Relaxed point defects in ReTe2 (P-1)

Each is one defect in a periodic cell, named by the atoms that it adds and removes. Nearby atoms may have rearranged, and its site needn't be the most stable one. Unless it was free, the lattice is the bulk crystal's, which may come from another functional.

Ru in place of one Te atom (Re16RuTe31, charge -4), loosely relaxed in r2SCAN+rVV10:
48
Lattice="1.7903 -7.8816 -7.273 -8.8251 -1.6169 -7.0138 8.7446 4.6643 -7.0186" pbc="T T T"
Te 0.941 -5.992 -16.32
Te -2.719 -5.683 -16.051
Te 0.79 0.625 -15.93
Te -0.844 -2.807 -15.696
Te 6.279 -2.687 -15.742
Te 2.536 -2.596 -15.493
Re -0.633 -5.261 -14.33
Re 2.366 -5.117 -14.266
Re -5.903 -7.624 -14.223
Re -2.918 -7.445 -14.169
Re 2.864 1.017 -14.227
Re -2.452 -1.335 -14.143
Re 4.611 -1.341 -14.146
Re 0.56 -1.199 -14.087
Te 4.48 -3.863 -12.948
Te -2.599 -3.843 -12.915
Te 7.847 -3.609 -12.794
Te 0.925 2.404 -12.785
Te 0.755 -3.658 -12.688
Te -0.82 -7.103 -12.499
Te 2.633 -0.776 -12.353
Te -4.467 -6.736 -12.178
Te -1.009 -0.478 -12.091
Te 6.025 -0.515 -12.03
Te 2.648 -4.361 -9.269
Te -4.214 -4.377 -9.222
Te 6.191 1.97 -9.168
Ru -1.003 -3.716 -8.754
Te 2.531 2.232 -8.821
Te 0.691 -1.468 -8.707
Te 0.807 -7.151 -8.559
Te -6.054 -1.173 -8.533
Te -2.663 -1.102 -8.413
Te 4.215 -0.957 -8.442
Re 1.096 -3.713 -7.238
Re 4.143 -3.467 -7.225
Re 4.662 2.682 -7.152
Re -2.818 -3.558 -7.136
Re 7.65 2.812 -7.121
Re -1.113 -5.776 -7.045
Re -0.651 0.209 -7.023
Re 2.326 0.428 -6.959
Te -0.789 -2.296 -5.755
Te 2.52 -2.039 -5.65
Te -4.469 -2.043 -5.559
Te 0.998 -5.507 -5.338
Te 4.39 0.862 -5.326
Te 0.766 1.083 -4.947

Ru in place of one Te atom (Re16RuTe31, charge -2), relaxed in r2SCAN+rVV10:
48
Lattice="1.7903 -7.8816 -7.273 -8.8251 -1.6169 -7.0138 8.7446 4.6643 -7.0186" pbc="T T T"
Te 0.933 -5.966 -16.342
Te -2.731 -5.718 -16.182
Te 0.756 0.651 -15.871
Te -0.842 -2.803 -15.714
Te 6.215 -2.793 -15.701
Te 2.51 -2.58 -15.473
Re -0.754 -5.22 -14.375
Re 2.348 -5.087 -14.269
Re -5.903 -7.599 -14.201
Re -2.896 -7.418 -14.209
Re 2.844 1.027 -14.163
Re -2.439 -1.434 -14.123
Re 4.607 -1.344 -14.128
Re 0.56 -1.197 -14.058
Ru -2.571 -4.016 -13.313
Te 4.436 -3.87 -12.907
Te 0.634 -3.665 -12.667
Te 7.817 -3.653 -12.733
Te 0.913 2.415 -12.7
Te -0.833 -7.072 -12.49
Te 2.625 -0.813 -12.336
Te -4.365 -6.607 -12.189
Te -1.02 -0.558 -12.051
Te 6.051 -0.49 -12.073
Te 2.674 -4.35 -9.265
Te -4.339 -4.337 -9.157
Te 6.169 1.942 -9.089
Te -0.959 -4.038 -8.921
Te 2.521 2.284 -8.798
Te 0.936 -1.182 -8.604
Te 0.827 -7.236 -8.503
Te -6.105 -1.185 -8.502
Te 4.303 -0.931 -8.472
Te -2.742 -0.983 -8.352
Re 4.239 -3.404 -7.282
Re 1.126 -3.64 -7.242
Re -1.124 -5.851 -7.066
Re -2.899 -3.481 -7.098
Re 4.615 2.628 -7.07
Re -0.641 0.245 -7.018
Re 2.345 0.423 -6.999
Re 7.627 2.791 -7.041
Te -0.794 -2.243 -5.779
Te 2.605 -2.037 -5.647
Te -4.498 -1.999 -5.537
Te 0.988 -5.427 -5.366
Te 4.451 0.713 -5.278
Te 0.791 1.107 -4.969

Ru in place of one Te atom (Re16RuTe31, atomic moments summing to 1.8 μB), loosely relaxed in r2SCAN+rVV10:
48
Lattice="1.7903 -7.8816 -7.273 -8.8251 -1.6169 -7.0138 8.7446 4.6643 -7.0186" pbc="T T T"
Te 0.95 -5.975 -16.355
Te -2.734 -5.737 -16.187
Te 0.762 0.643 -15.872
Te -0.843 -2.792 -15.699
Te 6.211 -2.787 -15.694
Te 2.522 -2.584 -15.478
Re -0.718 -5.245 -14.42
Re 2.348 -5.092 -14.269
Re -5.903 -7.618 -14.192
Re -2.898 -7.434 -14.218
Re 2.842 1.021 -14.156
Re -2.424 -1.381 -14.119
Re 4.604 -1.346 -14.12
Re 0.561 -1.202 -14.059
Ru -2.566 -3.907 -13.388
Te 4.436 -3.872 -12.909
Te 0.643 -3.673 -12.678
Te 7.822 -3.648 -12.727
Te 0.913 2.413 -12.702
Te -0.831 -7.025 -12.518
Te 2.63 -0.823 -12.329
Te -4.392 -6.65 -12.203
Te 6.053 -0.487 -12.07
Te -1.014 -0.551 -12.043
Te 2.661 -4.379 -9.259
Te -4.339 -4.342 -9.149
Te 6.179 1.981 -9.089
Te -0.957 -4.041 -8.914
Te 2.535 2.269 -8.789
Te 0.946 -1.194 -8.593
Te 0.821 -7.241 -8.506
Te -6.11 -1.197 -8.505
Te 4.309 -0.956 -8.436
Te -2.741 -0.993 -8.349
Re 4.205 -3.453 -7.295
Re 1.138 -3.647 -7.228
Re -1.122 -5.85 -7.06
Re -2.897 -3.487 -7.097
Re 4.615 2.632 -7.064
Re -0.65 0.254 -7.022
Re 2.356 0.416 -6.979
Re 7.637 2.797 -7.034
Te -0.793 -2.246 -5.777
Te 2.609 -2.051 -5.643
Te -4.497 -2.013 -5.541
Te 0.981 -5.448 -5.363
Te 4.459 0.737 -5.268
Te 0.785 1.105 -4.967

Ru in place of one Te atom (Re16RuTe31, charge +2, atomic moments summing to 1.9 μB), loosely relaxed in r2SCAN+rVV10:
48
Lattice="1.7903 -7.8816 -7.273 -8.8251 -1.6169 -7.0138 8.7446 4.6643 -7.0186" pbc="T T T"
Te 0.963 -5.922 -16.378
Te -2.712 -5.642 -16.092
Te 0.733 0.628 -15.913
Te -0.815 -2.771 -15.697
Te 2.564 -2.579 -15.47
Ru 6.269 -2.935 -15.327
Re -0.628 -5.253 -14.373
Re -5.954 -7.619 -14.28
Re -2.919 -7.464 -14.258
Re 2.387 -5.096 -14.289
Re 2.835 1.005 -14.228
Re 4.672 -1.356 -14.115
Re -2.42 -1.345 -14.117
Re 0.587 -1.184 -14.061
Te 4.45 -3.856 -12.958
Te -2.582 -3.875 -12.944
Te 0.897 2.422 -12.788
Te 0.763 -3.662 -12.732
Te 7.862 -3.646 -12.687
Te -0.839 -7.071 -12.532
Te 2.655 -0.76 -12.34
Te -4.481 -6.774 -12.246
Te -0.979 -0.536 -12.036
Te 6.044 -0.456 -12.026
Te 2.686 -4.331 -9.316
Te -4.3 -4.415 -9.193
Te 6.142 2.023 -9.108
Te -0.96 -4.099 -8.949
Te 2.598 2.371 -8.817
Te 0.681 -7.27 -8.558
Te -6.13 -1.192 -8.571
Te 0.947 -1.163 -8.628
Te -2.745 -0.987 -8.39
Te 4.314 -0.944 -8.441
Re 1.158 -3.624 -7.28
Re 4.152 -3.485 -7.27
Re -1.193 -5.862 -7.058
Re -2.893 -3.507 -7.133
Re -0.66 0.275 -7.068
Re 2.36 0.444 -7.038
Re 4.65 2.663 -7.008
Re 7.618 2.783 -7.046
Te -0.802 -2.238 -5.864
Te 2.57 -2.03 -5.682
Te -4.512 -2.034 -5.61
Te 0.979 -5.399 -5.403
Te 4.433 0.74 -5.275
Te 0.786 1.079 -5.001

Ru in place of one Te atom (Re16RuTe31, charge -1, atomic moments summing to 0.9 μB), loosely relaxed in r2SCAN+rVV10:
48
Lattice="1.7903 -7.8816 -7.273 -8.8251 -1.6169 -7.0138 8.7446 4.6643 -7.0186" pbc="T T T"
Te 0.94 -5.965 -16.35
Te -2.748 -5.713 -16.177
Te 0.76 0.655 -15.876
Te -0.824 -2.78 -15.731
Te 6.213 -2.795 -15.697
Te 2.524 -2.582 -15.478
Re -0.747 -5.206 -14.412
Re 2.355 -5.088 -14.274
Re -5.908 -7.612 -14.202
Re -2.906 -7.416 -14.214
Re 2.845 1.028 -14.166
Re -2.417 -1.412 -14.121
Re 4.61 -1.345 -14.126
Re 0.565 -1.194 -14.064
Ru -2.563 -3.979 -13.333
Te 4.438 -3.872 -12.906
Te 0.644 -3.657 -12.683
Te 7.82 -3.652 -12.729
Te 0.912 2.413 -12.71
Te -0.849 -7.018 -12.506
Te 2.633 -0.816 -12.337
Te -4.402 -6.636 -12.194
Te 6.05 -0.486 -12.074
Te -1.011 -0.56 -12.049
Te 2.657 -4.358 -9.262
Te -4.336 -4.341 -9.156
Te 6.179 1.958 -9.089
Te -0.962 -4.036 -8.917
Te 2.537 2.264 -8.794
Te 0.942 -1.187 -8.592
Te 0.82 -7.24 -8.508
Te -6.108 -1.188 -8.509
Te -2.746 -0.98 -8.35
Te 4.318 -0.968 -8.422
Re 4.196 -3.447 -7.269
Re 1.123 -3.645 -7.228
Re -1.126 -5.851 -7.064
Re -2.901 -3.48 -7.098
Re 4.618 2.623 -7.064
Re -0.651 0.254 -7.021
Re 2.359 0.414 -6.982
Re 7.634 2.792 -7.038
Te -0.801 -2.237 -5.775
Te 2.593 -2.049 -5.631
Te -4.498 -2.002 -5.54
Te 0.982 -5.444 -5.365
Te 4.463 0.725 -5.264
Te 0.785 1.11 -4.971

Ru in place of one Te atom (Re16RuTe31, charge +1, atomic moments summing to 2.6 μB), loosely relaxed in r2SCAN+rVV10:
48
Lattice="1.7903 -7.8816 -7.273 -8.8251 -1.6169 -7.0138 8.7446 4.6643 -7.0186" pbc="T T T"
Te 0.957 -5.934 -16.36
Te -2.707 -5.64 -16.072
Te 0.737 0.626 -15.9
Te -0.816 -2.779 -15.688
Te 2.556 -2.586 -15.482
Ru 6.221 -2.944 -15.35
Re -0.625 -5.256 -14.351
Re -5.946 -7.625 -14.273
Re 2.384 -5.097 -14.281
Re -2.912 -7.473 -14.246
Re 2.835 1.007 -14.218
Re -2.422 -1.35 -14.107
Re 4.662 -1.363 -14.119
Re 0.586 -1.188 -14.049
Te -2.58 -3.879 -12.917
Te 4.452 -3.86 -12.927
Te 0.902 2.42 -12.77
Te 0.767 -3.661 -12.714
Te 7.863 -3.638 -12.691
Te -0.834 -7.083 -12.518
Te 2.656 -0.767 -12.335
Te -4.473 -6.778 -12.237
Te -0.983 -0.531 -12.03
Te 6.053 -0.454 -12.047
Te 2.694 -4.337 -9.306
Te -4.317 -4.419 -9.192
Te 6.141 2.016 -9.096
Te -0.953 -4.093 -8.959
Te 2.593 2.367 -8.808
Te 0.702 -7.27 -8.569
Te -6.121 -1.197 -8.573
Te 0.951 -1.167 -8.633
Te -2.745 -0.991 -8.393
Te 4.312 -0.948 -8.447
Re 1.162 -3.622 -7.278
Re 4.153 -3.483 -7.259
Re -1.204 -5.874 -7.091
Re -2.894 -3.507 -7.148
Re -0.656 0.262 -7.053
Re 2.36 0.436 -7.03
Re 4.648 2.665 -7.002
Re 7.621 2.786 -7.044
Te -0.8 -2.249 -5.835
Te 2.565 -2.033 -5.666
Te -4.503 -2.042 -5.599
Te 0.969 -5.418 -5.422
Te 4.432 0.739 -5.27
Te 0.793 1.077 -4.993

Ru in place of one Te atom (Re16RuTe31, atomic moments summing to 1.8 μB), relaxed in HSE06:
48
Lattice="1.7903 -7.8816 -7.273 -8.8251 -1.6169 -7.0138 8.7446 4.6643 -7.0186" pbc="T T T"
Te 0.956 -5.982 -16.325
Te -2.732 -5.713 -16.118
Te 0.757 0.648 -15.847
Te -0.84 -2.799 -15.665
Te 6.212 -2.793 -15.666
Te 2.521 -2.577 -15.454
Re -0.684 -5.259 -14.415
Re 2.35 -5.084 -14.276
Re -5.905 -7.634 -14.195
Re -2.9 -7.439 -14.21
Re 2.842 1.018 -14.158
Re -2.417 -1.373 -14.117
Re 4.607 -1.351 -14.119
Re 0.563 -1.198 -14.064
Ru -2.571 -3.892 -13.38
Te 4.445 -3.877 -12.941
Te 7.82 -3.642 -12.758
Te 0.656 -3.665 -12.718
Te 0.912 2.403 -12.733
Te -0.827 -7.027 -12.539
Te 2.637 -0.825 -12.362
Te -4.422 -6.664 -12.233
Te -1.012 -0.531 -12.076
Te 6.045 -0.472 -12.103
Te 2.665 -4.397 -9.229
Te -4.335 -4.353 -9.119
Te 6.186 1.966 -9.067
Te -0.959 -4.033 -8.884
Te 2.534 2.271 -8.762
Te 0.947 -1.2 -8.56
Te 0.812 -7.234 -8.482
Te -6.104 -1.204 -8.477
Te 4.311 -0.96 -8.407
Te -2.746 -0.984 -8.323
Re 4.176 -3.467 -7.295
Re 1.142 -3.651 -7.227
Re -1.129 -5.847 -7.063
Re -2.901 -3.478 -7.102
Re 4.62 2.628 -7.07
Re -0.653 0.251 -7.02
Re 2.358 0.418 -6.982
Re 7.635 2.803 -7.042
Te -0.791 -2.249 -5.808
Te 2.604 -2.045 -5.674
Te -4.501 -2.012 -5.572
Te 0.977 -5.458 -5.397
Te 4.461 0.746 -5.299
Te 0.783 1.118 -5.002

Ru in place of one Te atom (Re16RuTe31, charge -1, atomic moments summing to 0.9 μB), loosely relaxed in HSE06:
48
Lattice="1.7903 -7.8816 -7.273 -8.8251 -1.6169 -7.0138 8.7446 4.6643 -7.0186" pbc="T T T"
Te 0.947 -5.971 -16.32
Te -2.752 -5.703 -16.13
Te 0.757 0.666 -15.854
Te -0.827 -2.786 -15.691
Te 6.209 -2.799 -15.666
Te 2.521 -2.575 -15.455
Re -0.727 -5.221 -14.416
Re 2.357 -5.081 -14.278
Re -5.91 -7.631 -14.204
Re -2.906 -7.422 -14.213
Re 2.839 1.03 -14.158
Re -2.412 -1.401 -14.118
Re 4.605 -1.346 -14.121
Re 0.571 -1.183 -14.074
Ru -2.555 -3.993 -13.35
Te 4.445 -3.874 -12.935
Te 7.819 -3.648 -12.756
Te 0.645 -3.644 -12.723
Te 0.91 2.41 -12.727
Te -0.845 -7.021 -12.536
Te 2.634 -0.814 -12.365
Te -4.42 -6.642 -12.233
Te -1.008 -0.538 -12.084
Te 6.046 -0.475 -12.106
Te 2.658 -4.379 -9.228
Te -4.337 -4.343 -9.117
Te 6.188 1.949 -9.057
Te -0.966 -4.031 -8.884
Te 2.535 2.27 -8.764
Te 0.949 -1.198 -8.556
Te 0.809 -7.234 -8.487
Te -6.101 -1.195 -8.483
Te 4.324 -0.968 -8.392
Te -2.748 -0.973 -8.323
Re 4.177 -3.457 -7.278
Re 1.122 -3.656 -7.221
Re -1.132 -5.852 -7.067
Re -2.904 -3.471 -7.097
Re 4.622 2.625 -7.065
Re -0.647 0.25 -7.021
Re 2.362 0.419 -6.985
Re 7.638 2.805 -7.044
Te -0.797 -2.239 -5.802
Te 2.594 -2.044 -5.667
Te -4.506 -1.999 -5.571
Te 0.981 -5.464 -5.397
Te 4.469 0.727 -5.299
Te 0.782 1.121 -5.004

Ru in place of one Te atom (Re16RuTe31, charge -2), loosely relaxed in HSE06:
48
Lattice="1.7903 -7.8816 -7.273 -8.8251 -1.6169 -7.0138 8.7446 4.6643 -7.0186" pbc="T T T"
Te 0.932 -5.974 -16.305
Te -2.733 -5.713 -16.143
Te 0.752 0.663 -15.846
Te -0.846 -2.81 -15.669
Te 6.211 -2.795 -15.67
Te 2.508 -2.575 -15.449
Re -0.75 -5.225 -14.378
Re 2.347 -5.079 -14.27
Re -5.902 -7.618 -14.202
Re -2.893 -7.425 -14.213
Re 2.839 1.029 -14.156
Re -2.433 -1.421 -14.121
Re 4.601 -1.347 -14.123
Re 0.567 -1.187 -14.067
Ru -2.566 -4.035 -13.334
Te 4.438 -3.871 -12.932
Te 7.812 -3.649 -12.757
Te 0.627 -3.652 -12.704
Te 0.912 2.41 -12.718
Te -0.834 -7.069 -12.522
Te 2.627 -0.815 -12.364
Te -4.379 -6.608 -12.235
Te -1.018 -0.541 -12.087
Te 6.046 -0.482 -12.106
Te 2.68 -4.368 -9.232
Te -4.339 -4.34 -9.116
Te 6.175 1.938 -9.055
Te -0.962 -4.034 -8.887
Te 2.516 2.291 -8.768
Te 0.944 -1.192 -8.567
Te 0.819 -7.228 -8.481
Te -6.098 -1.191 -8.479
Te 4.312 -0.929 -8.433
Te -2.742 -0.979 -8.326
Re 4.23 -3.411 -7.299
Re 1.125 -3.654 -7.235
Re -1.13 -5.854 -7.067
Re -2.9 -3.475 -7.097
Re 4.614 2.633 -7.069
Re -0.636 0.236 -7.014
Re 2.35 0.43 -7.003
Re 7.63 2.806 -7.045
Te -0.787 -2.249 -5.805
Te 2.611 -2.032 -5.687
Te -4.502 -1.996 -5.569
Te 0.99 -5.449 -5.4
Te 4.459 0.718 -5.312
Te 0.788 1.117 -5.003
